Relaxed structures from a DFT study of these cases:
- an O vacancy near the interface of amorphous Al2O3 on amorphous In3GaZn2O8
- an O vacancy with 2 N in place of 2 O beside it near the interface of amorphous Al2O3 on amorphous In3GaZn2O8

They can include metastable forms and reference structures, such as a clean host or a free molecule. Learned potentials proposed many of the starting structures, and made any amorphous part.

A periodic cell (Al52Ga10In30N2O155Zn20, charge +3, net moment 1 μB), relaxed in r2SCAN:
269
Lattice="11 0 0 0 11 0 0 0 26.1985" pbc="T T T"
O 0.91 4.841 0.007
O 0.328 10.081 0.203
In 8.22 3.541 0.345
O 7.542 9.471 0.261
O 5.439 7.096 0.391
Zn 6.9 0.25 0.731
Zn 3.644 0.263 0.712
In 2.573 3.612 0.672
O 9.08 5.261 0.949
Ga 5.686 5.248 0.974
O 6.014 3.227 1.101
In 3.436 7.409 1.117
In 9.419 9.206 1.067
O 1.315 7.787 1.165
In 10.901 6.233 1.26
O 3.819 5.158 1.408
Zn 0.054 2.24 1.599
O 9.2 2.292 1.647
O 3.306 9.607 1.696
O 3.378 1.909 1.843
Zn 1.372 9.786 1.956
O 5.849 0.099 2.385
O 9.402 7.531 2.358
O 0.853 0.67 2.617
O 1.34 3.383 2.557
O 8.87 10.587 2.562
In 5.343 2.115 2.725
O 6.468 5.66 2.689
Zn 8.403 5.717 2.705
O 3.992 7.197 3.159
Ga 2.252 1.704 3.427
Zn 4.098 5.11 3.404
Zn 8.881 2.727 3.471
O 0.538 6.397 3.496
In 4.28 9.493 3.536
Ga 10.307 0.042 3.617
O 0.201 9.357 3.59
O 7.175 1.986 3.878
O 9.428 4.509 3.964
Ga 10.216 7.674 4.047
In 7.256 10.713 4.046
Zn 2.282 7.044 4.146
O 3.395 0.345 4.232
O 4.65 3.435 4.21
O 6.14 8.933 4.198
In 0.619 4.351 4.316
In 6.34 6.88 4.494
O 10.11 1.579 4.606
O 2.614 5.253 4.831
O 8.524 7.104 4.939
O 1.776 2.498 5.098
O 2.926 8.614 5.132
Zn 1.22 9.484 5.231
O 8.911 10.254 5.447
In 6.301 2.822 5.585
O 6.819 4.927 5.612
O 6.2 0.517 5.808
O 10.873 8.058 5.858
Zn 4.162 0.5 5.966
In 8.904 5.015 6.005
In 3.13 3.837 6.189
O 0.018 4.771 6.307
O 5.243 6.893 6.289
In 9.274 1.112 6.451
Zn 1.26 1.521 6.735
O 4.497 2.32 6.699
O 8.184 2.938 6.741
In 8.881 8.438 6.659
O 1.305 10.582 6.759
Zn 0.338 6.502 7.041
In 3.778 8.079 6.991
Zn 5.925 5.399 7.306
O 4.309 10.12 7.518
O 9.316 6.489 7.636
O 7.147 8.864 7.711
In 6.384 10.825 7.754
O 2.075 2.945 7.893
O 1.754 7.656 7.883
O 10.701 1.475 7.978
O 4.156 4.724 7.985
Ga 0.893 9.382 8.046
O 8.275 0.545 8.222
O 10.101 9.245 8.662
In 4.068 2.566 8.773
In 7.78 2.764 8.847
O 6.937 4.773 8.857
O 5.962 1.6 9.021
O 4.425 7.663 9.123
Zn 8.706 5.563 9.225
In 0.491 3.009 9.261
In 6.44 8.089 9.437
In 3.78 10.063 9.613
In 9.714 0.203 9.704
O 9.543 3.814 9.735
O 1.693 9.624 9.698
O 3.18 1.009 9.765
In 4.271 5.599 9.864
Zn 1.904 7.696 9.994
Ga 9.81 8.209 10.24
O 8.168 7.287 10.314
O 5.829 9.953 10.273
O 0.091 6.943 10.435
O 4.466 3.555 10.626
O 0.074 1.413 10.732
O 8.189 1.499 10.709
Zn 6.321 0.941 10.84
O 1.67 3.991 10.777
Zn 1.845 0.518 11.045
O 2.802 6.482 11.197
O 5.769 5.974 11.449
O 9.756 9.629 11.423
In 9.471 2.63 11.83
In 0.819 5.595 11.821
O 3.18 9.947 11.828
Ga 3.044 3.314 11.886
Zn 5.8 4.013 12.045
Zn 7.217 7.139 12.101
Zn 5.09 9.919 12.284
O 5.479 0.805 12.548
O 2.342 1.75 12.516
O 10.355 4.266 12.628
In 4.195 6.463 12.902
O 5.701 8.23 12.943
N 7.378 3.571 13.072
O 4.052 4.355 13.057
Ga 9.858 9.071 13.221
O 8.427 7.865 13.391
O 10.148 1.502 13.515
O 0.526 8.364 13.598
In 2.396 9.449 13.653
Ga 1.034 1.538 13.76
O 0.933 5.675 13.949
O 3.084 7.551 14.131
Ga 5.949 1.257 14.249
N 7.217 2.686 14.161
Al 10.982 4.247 14.291
In 6.941 8.737 14.62
O 1.32 10.971 14.612
Al 7.953 4.272 14.716
O 1.071 3.005 14.811
O 9.435 9.947 14.831
Al 0.828 7.13 14.897
O 6.449 10.662 15.034
O 9.569 4.287 15.331
In 9.5 1.009 15.431
O 7.335 5.754 15.427
O 3.128 9.455 15.715
O 10.229 7.32 15.75
O 5.296 1.644 15.99
O 4.056 5.922 15.979
Al 3.559 7.699 15.989
O 5.669 7.77 15.995
O 1.856 6.952 16.291
Al 9.864 9.009 16.294
Al 1.917 10.577 16.334
Al 5.72 5.92 16.447
Al 8.747 6.55 16.366
O 3.015 3.611 16.453
Al 1.387 2.76 16.646
Al 2.479 5.285 16.727
O 8.186 8.298 16.706
Al 6.268 0.333 16.822
O 10.566 2.126 16.831
O 8.115 0.429 16.862
O 2.15 1.197 16.881
O 0.336 9.785 16.946
Al 4.538 2.946 16.971
O 5.802 4.225 17.148
O 0.697 4.45 17.053
Al 9.921 3.822 17.256
O 8.195 3.076 17.534
O 5.568 9.876 17.532
O 8.96 5.381 17.636
Al 6.521 8.303 17.566
O 3.87 7.819 17.926
O 6.648 6.434 17.968
Al 7.328 4.533 18.072
O 2.608 10.296 18.211
Al 8.112 1.504 18.281
Al 4.109 9.464 18.428
O 4.142 2.162 18.486
O 2.6 5.409 18.513
O 6.439 1.106 18.6
Al 2.57 1.206 18.745
Al 0.877 9.67 18.714
O 1.46 2.67 18.783
O 10.205 3.591 19.126
Al 1.158 4.476 19.1
Al 2.795 7.031 19.107
O 1.393 8.075 19.278
O 6.827 8.505 19.298
O 10.181 9.152 19.267
O 0.791 0.303 19.525
O 9.31 1.012 19.451
Al 10.898 1.962 19.488
O 0.083 5.84 19.494
Al 7.239 6.801 19.742
O 7.538 4.745 19.835
Al 5.139 1.602 19.862
Al 9.482 5.09 19.952
Al 10.682 7.506 19.963
O 8.941 6.853 20.091
O 4.521 9.421 20.162
Al 9.442 10.409 20.235
O 3.414 0.871 20.394
Al 6.303 9.743 20.491
O 3.507 6.792 20.718
O 5.93 2.88 20.929
O 1.815 4.351 20.937
O 5.998 6.362 20.924
O 7.972 10.069 21.032
O 5.842 0.426 21.114
O 0.398 1.983 21.248
Al 6.188 4.618 21.297
Al 0.877 0.272 21.436
Al 3.659 10.386 21.427
O 1.943 9.86 21.495
O 9.882 4.66 21.643
Al 2.921 5.479 21.714
O 0.113 7.482 21.69
O 10.338 10.49 21.733
Al 4.902 7.494 21.791
Al 1.323 3.135 22.113
O 6.163 8.783 22.074
Al 6.569 1.705 22.204
O 4.36 4.569 22.262
Al 1.663 8.2 22.405
Al 0.105 5.795 22.557
O 3.539 8.473 22.628
O 8.202 2.323 22.67
Al 7.614 9.579 22.682
O 7.207 4.855 22.81
O 1.878 6.352 22.848
O 2.72 2.391 22.962
Al 8.851 4.119 22.986
O 4.048 10.987 23.145
O 0.987 0.451 23.389
O 0.672 4.089 23.411
Al 10.444 10.03 23.413
O 7.073 0.097 23.523
Al 4.125 3.313 23.464
O 9.002 8.903 23.514
O 5.579 2.31 23.622
O 5.084 6.735 23.572
Al 2.654 0.819 23.793
O 9.787 5.88 23.795
O 0.744 8.868 23.887
Al 6.489 5.818 24.123
Al 8.544 1.505 24.232
Al 4.09 8.054 24.24
Al 5.429 10.886 24.27
Al 9.209 7.372 24.436
O 9.833 0.331 24.572
O 9.367 3.342 24.619
O 7.491 7.137 24.812
O 5.343 9.192 24.843
Al 0.084 3.802 25.022
O 3.967 3.343 25.25
Al 0.56 0.573 25.309
O 6.414 4.629 25.439
O 2.777 7.98 25.357
O 2.384 0.458 25.461
Al 5.67 2.608 25.528
O 7.441 1.808 25.608
Al 1.013 8.456 25.628
O 5.192 0.784 25.789
O 10.252 7.75 25.818
Al 6.507 8.244 25.809
O 0.566 2.276 25.862

A periodic cell (Al52Ga10In30N2O155Zn20, charge +1, net moment 1 μB), relaxed in r2SCAN:
269
Lattice="11 0 0 0 11 0 0 0 26.1985" pbc="T T T"
O 0.967 4.916 0.003
O 7.539 9.444 0.245
O 0.364 10.131 0.185
In 8.288 3.478 0.329
O 5.575 7.077 0.606
In 2.569 3.653 0.675
Zn 6.88 0.193 0.816
Zn 3.606 0.307 0.759
O 9.189 5.176 1.01
Ga 5.729 5.188 1.058
In 3.499 7.413 1.1
In 9.399 9.202 1.116
O 5.983 3.146 1.162
O 1.357 7.808 1.173
In 10.941 6.26 1.308
O 3.848 5.163 1.425
Zn 0.047 2.337 1.568
O 9.19 2.244 1.707
O 3.322 9.629 1.696
O 3.374 1.954 1.869
Zn 1.386 9.788 1.942
O 9.36 7.511 2.396
O 5.846 0.057 2.454
O 1.329 3.433 2.547
O 0.878 0.712 2.574
O 8.837 10.575 2.589
Zn 8.432 5.659 2.727
In 5.315 2.079 2.815
O 6.503 5.563 2.778
O 3.973 7.216 3.159
Ga 2.257 1.729 3.434
Zn 4.098 5.129 3.422
Ga 10.345 0.082 3.515
Zn 8.866 2.691 3.533
O 0.517 6.427 3.51
In 4.296 9.499 3.542
O 0.175 9.377 3.552
O 7.157 1.946 3.924
O 9.442 4.467 4.005
Zn 2.273 7.071 4.146
Ga 10.154 7.682 4.091
In 7.26 10.675 4.145
O 3.489 0.419 4.217
O 4.655 3.469 4.253
In 0.627 4.379 4.325
O 6.128 8.9 4.254
In 6.361 6.837 4.543
O 10.079 1.486 4.633
O 2.607 5.277 4.826
O 8.498 7.068 4.996
O 1.764 2.521 5.083
O 2.914 8.656 5.126
Zn 1.171 9.452 5.22
O 8.807 10.135 5.586
In 6.354 2.799 5.652
O 6.846 4.892 5.695
O 10.828 8.062 5.846
O 6.271 0.48 5.918
Zn 4.242 0.499 5.979
In 8.931 4.96 6.056
In 3.168 3.843 6.158
O 0.055 4.776 6.316
O 5.218 6.856 6.299
In 9.331 0.975 6.511
Zn 1.252 1.563 6.746
O 4.532 2.339 6.68
O 8.28 2.852 6.703
O 1.149 10.629 6.685
In 8.802 8.363 6.796
Zn 0.347 6.519 7.03
In 3.795 8.116 6.989
Zn 5.958 5.425 7.391
O 4.312 10.165 7.47
O 9.362 6.45 7.647
O 1.704 7.711 7.835
O 2.137 2.923 7.885
O 4.147 4.756 7.947
In 6.45 10.669 7.855
O 10.715 1.53 8.021
O 7.1 8.666 8.024
Ga 0.846 9.43 8.008
O 8.345 0.451 8.298
In 4.162 2.573 8.75
O 10.084 9.236 8.657
In 7.892 2.701 8.8
O 7.057 4.668 8.804
O 6.041 1.58 8.935
O 4.199 7.84 9.105
Zn 8.751 5.546 9.241
In 0.606 3.025 9.324
O 1.666 9.753 9.632
In 3.782 10.06 9.565
O 9.651 3.827 9.717
In 9.805 0.255 9.811
O 3.329 1.041 9.808
In 3.866 5.612 9.792
In 6.305 7.946 9.849
Zn 1.881 7.85 9.946
Ga 9.809 8.221 10.227
O 5.821 9.999 10.29
O 0.135 6.999 10.438
O 8.28 7.177 10.399
O 4.621 3.576 10.561
O 2.025 4.228 10.573
O 0.23 1.448 10.746
O 8.23 1.555 10.713
Zn 6.341 1 10.768
O 5.575 6.262 10.938
Zn 1.989 0.634 11.103
O 2.764 6.741 11.259
O 9.778 9.655 11.415
Zn 6.034 4.367 11.635
In 9.291 2.938 11.81
In 0.993 5.687 11.791
O 3.184 10.074 11.838
Ga 3.268 3.42 11.882
Zn 8.112 6.344 12.191
Zn 5.112 10.078 12.292
O 5.505 0.996 12.49
O 2.382 1.982 12.542
O 10.812 4.122 12.452
N 7.754 4.463 12.464
In 4.354 6.689 12.741
O 5.721 8.338 12.805
O 4.29 4.59 12.909
Ga 9.883 9.134 13.211
O 10.065 1.61 13.402
O 8.568 7.788 13.372
Ga 0.927 1.658 13.633
O 0.55 8.442 13.634
In 2.42 9.479 13.633
O 0.981 5.758 13.929
O 3.171 7.588 14.108
Ga 6.077 1.36 14.154
Al 10.996 4.349 14.187
Al 7.818 4.321 14.295
O 1.33 0.081 14.49
In 6.943 8.567 14.483
N 7.544 2.484 14.575
O 0.948 3.052 14.824
O 9.389 10.02 14.792
O 6.389 10.574 14.771
O 9.451 4.767 14.915
Al 0.832 7.182 14.898
In 9.193 1.145 15.293
O 7.173 5.687 15.279
O 10.242 7.33 15.737
O 3.003 9.453 15.732
O 5.261 1.577 15.902
Al 3.561 7.677 15.94
O 5.598 7.742 15.928
O 4.021 5.873 16.002
Al 8.865 6.215 15.99
Al 9.762 8.994 16.228
Al 1.765 10.606 16.218
O 1.85 6.914 16.284
Al 5.7 5.873 16.387
Al 6.168 0.114 16.463
O 2.939 3.539 16.462
O 8.105 8.261 16.526
Al 1.24 2.743 16.598
O 10.371 2.149 16.731
Al 2.472 5.242 16.69
O 7.883 0.374 16.878
O 1.99 1.178 16.897
Al 4.503 2.884 16.913
O 0.248 9.787 16.911
O 5.745 4.17 17.137
O 0.56 4.374 17.14
O 5.493 9.839 17.425
Al 9.796 3.669 17.486
O 8.832 5.209 17.451
Al 6.532 8.262 17.472
O 8.038 2.918 17.856
O 3.813 7.82 17.885
O 6.576 6.416 17.954
Al 7.243 4.487 18.089
O 2.57 10.308 18.251
Al 7.939 1.274 18.404
O 4.215 2.006 18.413
Al 4.062 9.456 18.379
O 2.524 5.361 18.472
Al 2.522 1.165 18.715
Al 0.808 9.671 18.665
O 1.404 2.618 18.837
Al 2.668 7.016 18.958
Al 1.09 4.442 19.087
O 6.463 0.623 19.154
O 1.291 8.055 19.179
O 6.844 8.568 19.22
O 10.148 3.544 19.28
O 10.123 9.134 19.277
O 9.319 0.946 19.442
O 10.997 5.797 19.512
O 0.756 0.247 19.592
Al 10.877 1.908 19.596
Al 7.199 6.837 19.697
Al 5.058 1.569 19.937
O 7.487 4.796 19.859
Al 10.646 7.492 19.953
Al 9.416 5.088 20.083
O 8.896 6.859 20.115
O 4.534 9.406 20.153
Al 6.383 10.006 20.296
Al 9.48 10.392 20.289
O 3.352 0.926 20.404
O 3.405 6.841 20.552
O 5.902 2.877 20.917
O 1.808 4.359 20.918
O 5.901 6.428 20.859
O 7.969 10.223 21.089
O 0.422 1.944 21.327
Al 6.096 4.681 21.302
Al 4.802 7.803 21.296
O 5.569 0.4 21.392
Al 0.939 0.224 21.495
Al 3.783 10.525 21.492
Al 2.94 5.531 21.629
O 2.076 9.864 21.567
O 0.165 7.456 21.662
O 9.786 4.692 21.779
O 10.406 10.415 21.765
O 6.167 8.792 21.95
Al 1.385 3.131 22.117
O 4.351 4.586 22.179
Al 6.43 1.745 22.25
Al 1.718 8.185 22.408
Al 0.174 5.789 22.61
O 3.636 8.309 22.6
O 8.126 2.164 22.703
Al 7.57 9.508 22.652
O 7.162 4.798 22.808
O 1.945 6.351 22.826
Al 8.722 3.891 22.942
O 2.788 2.41 22.973
O 3.978 10.917 23.31
O 0.735 4.094 23.389
Al 10.45 9.97 23.447
O 1.012 0.445 23.451
Al 4.129 3.427 23.515
O 8.991 8.851 23.482
O 7.037 10.968 23.637
O 5.576 2.398 23.672
Al 2.656 0.887 23.891
O 0.759 8.825 23.889
O 10.156 5.988 24.03
O 5.012 6.389 24.054
Al 8.345 1.201 24.229
Al 6.553 5.704 24.237
Al 4.125 7.842 24.212
Al 5.385 10.719 24.369
Al 9.284 7.38 24.494
O 9.797 0.271 24.56
O 9.299 3.512 24.585
O 7.576 7.047 24.846
O 5.369 9.022 24.83
Al 0 4.027 24.975
Al 0.503 0.67 25.323
O 3.987 3.374 25.292
O 2.809 8.005 25.351
O 2.331 0.701 25.569
O 7.439 1.733 25.649
Al 5.667 2.574 25.595
O 6.553 4.527 25.558
Al 1.043 8.481 25.648
O 5.178 0.725 25.814
O 0.38 2.392 25.814
Al 6.548 8.143 25.835
O 10.248 7.843 25.903

A periodic cell (Al52Ga10In30N2O155Zn20, charge -1, net moment 1 μB), relaxed in r2SCAN:
269
Lattice="11 0 0 0 11 0 0 0 26.1985" pbc="T T T"
O 7.547 9.482 0.225
O 0.336 10.069 0.195
In 8.231 3.531 0.393
In 2.552 3.743 0.646
O 5.54 7.172 0.62
Zn 6.975 0.249 0.823
Zn 3.606 0.335 0.774
O 9.221 5.185 1.017
Ga 5.728 5.278 1.048
O 5.971 3.19 1.139
In 3.463 7.456 1.101
O 1.313 7.735 1.147
In 9.4 9.11 1.065
O 3.85 5.221 1.411
In 0.085 6.031 1.415
Zn 0.036 2.41 1.626
O 9.166 2.242 1.694
O 3.267 9.672 1.731
O 3.281 2.034 1.903
Zn 1.332 9.727 1.957
O 1.031 3.967 2.263
O 5.848 0.112 2.407
O 9.452 7.492 2.381
O 8.839 10.529 2.538
O 0.854 0.786 2.559
O 6.524 5.639 2.745
Zn 8.458 5.733 2.735
In 5.325 2.117 2.781
O 3.919 7.259 3.162
Zn 4.117 5.187 3.426
Ga 10.3 0.086 3.511
Ga 2.328 1.548 3.47
Zn 8.85 2.738 3.52
O 0.562 6.503 3.595
O 0.232 9.441 3.618
In 4.263 9.451 3.574
O 7.147 1.974 3.926
O 9.43 4.505 4.025
Ga 10.187 7.731 4.101
In 7.248 10.711 4.139
O 4.71 3.521 4.178
O 6.138 8.929 4.198
O 3.545 0.376 4.257
In 0.634 4.427 4.313
Zn 2.296 7.111 4.295
O 10.025 1.518 4.573
In 6.41 6.892 4.574
O 2.645 5.276 4.816
O 1.763 2.577 4.888
O 8.531 7.147 4.965
O 2.908 8.726 5.201
Zn 1.147 9.503 5.386
O 8.855 10.189 5.524
In 6.283 2.894 5.616
O 6.85 5.014 5.669
O 10.833 8.101 5.874
Zn 4.29 0.514 6.038
O 6.323 0.507 5.96
In 8.957 4.952 6.097
In 3.084 3.915 6.245
O 5.087 6.902 6.221
O 0.12 4.872 6.295
In 9.15 1.067 6.46
Zn 1.179 1.589 6.537
O 4.482 2.388 6.602
O 8.081 2.953 6.736
In 8.872 8.421 6.803
O 1.15 10.663 6.879
Zn 0.353 6.587 7.08
In 3.853 8.258 7.096
Zn 5.842 5.491 7.301
O 10.589 2.113 7.397
O 9.331 6.448 7.628
O 4.288 10.296 7.577
O 2.107 2.821 7.778
O 7.112 8.736 7.849
O 1.751 7.77 7.862
O 4.13 4.721 8.043
In 6.43 10.779 7.972
Ga 0.913 9.49 8.25
O 8.365 0.547 8.36
In 3.993 2.517 8.705
O 10.156 9.155 8.79
O 5.958 1.728 8.921
In 7.789 2.802 8.875
O 6.786 4.86 8.898
In 0.312 3.012 9.104
O 4.354 7.998 9.176
Zn 8.622 5.622 9.265
O 9.441 3.904 9.557
Zn 2.2 7.492 9.817
In 6.521 8.124 9.761
O 1.828 9.597 9.86
In 3.97 10.06 9.853
O 3.313 1.018 9.979
In 4.736 5.224 10.01
O 6.096 10.167 10.119
In 9.276 0.084 10.17
O 10.953 1.205 10.171
O 1.74 3.754 10.43
O 8.439 7.264 10.362
Ga 10.108 8.075 10.356
O 0.442 6.88 10.609
Zn 1.57 0.423 10.674
O 4.57 3.269 10.709
O 7.974 1.667 10.849
Zn 5.926 1.549 10.905
O 3.12 6.314 11.042
O 5.931 6.531 11.063
O 9.841 9.529 11.539
Ga 2.954 2.84 11.598
In 1.299 5.296 11.85
O 3.78 9.543 12.001
Zn 7.753 6.581 12.132
O 2.104 1.344 12.312
In 8.915 2.789 12.3
In 4.449 7.465 12.267
O 10.662 3.914 12.538
O 5.414 1.203 12.696
N 7.96 4.764 12.667
O 6.258 8.486 12.691
Zn 5.598 10.329 12.838
O 2.856 4.157 12.884
O 10.052 1.169 13.294
Ga 9.942 9.052 13.344
O 8.756 7.62 13.532
Ga 0.838 1.441 13.61
In 2.519 9.506 13.656
O 0.652 8.458 13.758
O 0.834 5.728 13.944
O 3.412 7.573 14
Ga 5.813 2.346 14.16
Al 10.976 4.259 14.22
N 7.72 2.512 14.326
Zn 4.064 4.084 14.319
Al 7.923 4.323 14.477
In 7.135 8.432 14.584
O 1.419 10.992 14.594
O 6.371 10.332 14.711
O 0.919 2.882 14.757
Al 0.79 7.125 14.929
O 9.389 9.919 14.916
In 9.05 1.094 15.22
O 9.55 4.621 15.265
O 7.282 5.645 15.504
O 4.077 5.71 15.84
Al 3.662 7.607 15.826
O 3.101 9.374 15.762
O 10.321 7.29 15.927
O 5.301 1.548 15.961
O 5.639 7.644 15.967
Al 8.91 6.235 16.214
O 1.968 6.853 16.186
Al 6.159 0.044 16.275
O 3.003 3.475 16.318
Al 1.86 10.527 16.282
Al 9.82 8.964 16.357
Al 1.227 2.628 16.521
Al 5.727 5.82 16.456
O 10.384 2.074 16.697
Al 2.445 5.168 16.659
O 8.176 8.148 16.67
O 7.843 0.302 16.846
O 2.054 1.133 16.923
Al 4.54 2.808 16.962
O 0.668 4.319 17.05
O 0.328 9.745 16.96
Al 9.793 3.641 17.334
O 5.704 4.152 17.268
O 5.54 9.817 17.407
Al 6.542 8.233 17.51
O 8.889 5.216 17.685
O 8.039 2.897 17.786
O 3.871 7.735 17.867
O 6.566 6.386 18.027
Al 7.241 4.44 18.151
Al 7.913 1.241 18.338
Al 4.103 9.395 18.327
O 2.616 10.262 18.258
O 2.569 5.307 18.43
O 4.193 2.015 18.483
Al 2.536 1.139 18.741
Al 0.858 9.64 18.689
O 1.434 2.59 18.828
Al 2.706 6.963 18.94
Al 1.108 4.391 19.045
O 6.469 0.637 19.185
O 10.194 3.514 19.156
O 1.329 8.013 19.165
O 6.841 8.556 19.255
O 10.149 9.116 19.263
O 9.319 0.911 19.373
O 0.05 5.782 19.439
Al 10.874 1.883 19.523
O 0.783 0.231 19.562
Al 7.199 6.823 19.727
O 7.468 4.745 19.905
Al 9.428 5.058 19.9
Al 10.657 7.459 19.905
Al 5.059 1.565 19.988
O 8.915 6.83 20.041
O 4.53 9.383 20.137
Al 6.371 10.026 20.278
Al 9.469 10.378 20.259
O 3.32 0.913 20.448
O 3.416 6.807 20.55
O 1.823 4.342 20.898
O 5.914 6.422 20.9
O 5.884 2.856 20.985
O 7.96 10.235 21.071
O 0.412 1.927 21.276
Al 6.117 4.659 21.326
Al 4.808 7.799 21.297
O 5.55 0.384 21.395
Al 0.945 0.218 21.457
O 2.056 9.837 21.544
Al 3.776 10.497 21.489
O 9.818 4.66 21.603
Al 2.923 5.522 21.641
O 0.128 7.458 21.622
O 10.401 10.425 21.734
O 6.149 8.811 21.979
Al 1.35 3.122 22.077
O 4.34 4.6 22.212
Al 6.487 1.698 22.309
Al 1.676 8.175 22.387
Al 0.083 5.774 22.503
O 3.603 8.295 22.584
O 8.149 2.304 22.683
Al 7.534 9.599 22.657
O 7.16 4.866 22.835
O 1.861 6.325 22.802
O 2.735 2.434 23.008
Al 8.803 4.113 22.955
O 0.61 4.065 23.326
O 3.957 10.926 23.302
O 0.997 0.431 23.434
Al 10.429 10.017 23.429
Al 4.117 3.418 23.514
O 8.955 8.918 23.471
O 7.004 0.099 23.569
O 5.561 2.402 23.69
O 9.783 5.9 23.749
Al 2.63 0.878 23.882
O 0.719 8.821 23.858
O 4.964 6.437 24.09
Al 6.516 5.77 24.235
Al 4.106 7.909 24.213
Al 8.526 1.524 24.258
Al 9.21 7.39 24.409
Al 5.388 10.802 24.353
O 9.81 0.336 24.566
O 9.317 3.37 24.591
O 7.515 7.125 24.837
O 5.345 9.1 24.82
Al 0.047 3.854 24.96
O 3.979 3.394 25.297
O 2.779 8.044 25.343
Al 0.512 0.612 25.36
O 2.33 0.628 25.56
O 7.437 1.791 25.648
Al 5.654 2.579 25.592
O 6.564 4.621 25.579
Al 0.987 8.409 25.619
O 5.163 0.765 25.828
O 10.232 7.768 25.787
Al 6.512 8.219 25.829
O 0.433 2.336 25.857
O 0.994 4.959 25.963
